Relaxed crystal structures

NaAgO2 (C2/m), relaxed in r2SCAN+rVV10:
{"group": "C2/m", "cell": {"a": 6.293, "b": 2.977, "c": 6.274, "beta": 120.84}, "sites": [["Ag", "2a", 0, 0, 0], ["Na", "2d", 0, 0.5, 0.5], ["O", "4i", 0.3259, 0, 0.7565]]}

KAgO2 (C2/m), relaxed in r2SCAN+rVV10:
{"group": "C2/m", "cell": {"a": 7.149, "b": 3.029, "c": 6.755, "beta": 120.9}, "sites": [["Ag", "2a", 0, 0, 0], ["K", "2d", 0, 0.5, 0.5], ["O", "4i", 0.3381, 0, 0.783]]}

CsTlPbO4 (P2/m), relaxed in r2SCAN+rVV10:
{"group": "P2/m", "cell": {"a": 5.745, "b": 3.453, "c": 7.346, "beta": 106.65}, "sites": [["Tl", "1a", 0, 0, 0], ["Pb", "1e", 0.5, 0.5, 0], ["Cs", "1g", 0.5, 0, 0.5], ["O", "2m", 0.7141, 0, 0.1593], ["O", "2n", 0.2387, 0.5, 0.1598]]}

RbTlO2 (R-3m), relaxed in r2SCAN+rVV10:
{"group": "R-3m", "cell": {"a": 3.467, "c": 19.077}, "sites": [["Rb", "3a", 0, 0, 0], ["Tl", "3b", 0, 0, 0.5], ["O", "6c", 0, 0, 0.2284]]}

CsAg3O2 (P-3m1), relaxed in r2SCAN+rVV10:
{"group": "P-3m1", "cell": {"a": 5.66, "c": 5.045}, "sites": [["Cs", "1b", 0, 0, 0.5], ["Ag", "3e", 0.5, 0, 0], ["O", "2d", "1/3", "2/3", 0.2531]]}

CsTlO2 (P63/mmc), relaxed in r2SCAN+rVV10:
{"group": "P6_3/mmc", "cell": {"a": 3.534, "c": 13.274}, "sites": [["Tl", "2a", 0, 0, 0], ["Cs", "2d", "1/3", "2/3", 0.75], ["O", "4f", "1/3", "2/3", 0.0863]]}

CsTlO2 (Pbca), relaxed in r2SCAN+rVV10:
{"group": "Pbca", "cell": {"a": 5.833, "b": 11.807, "c": 19.469}, "sites": [["Cs", "8c", 0.7556, 0.0055, 0.0631], ["Cs", "8c", 0.783, 0.2548, 0.1874], ["Tl", "8c", 0.2507, 0.0037, 0.1876], ["Tl", "8c", 0.2784, 0.2529, 0.0626], ["O", "8c", 0.6564, 0.2559, 0.0374], ["O", "8c", 0.2304, 0.4376, 0.0886], ["O", "8c", 0.6257, 0.4952, 0.2122], ["O", "8c", 0.2843, 0.1888, 0.1621]]}
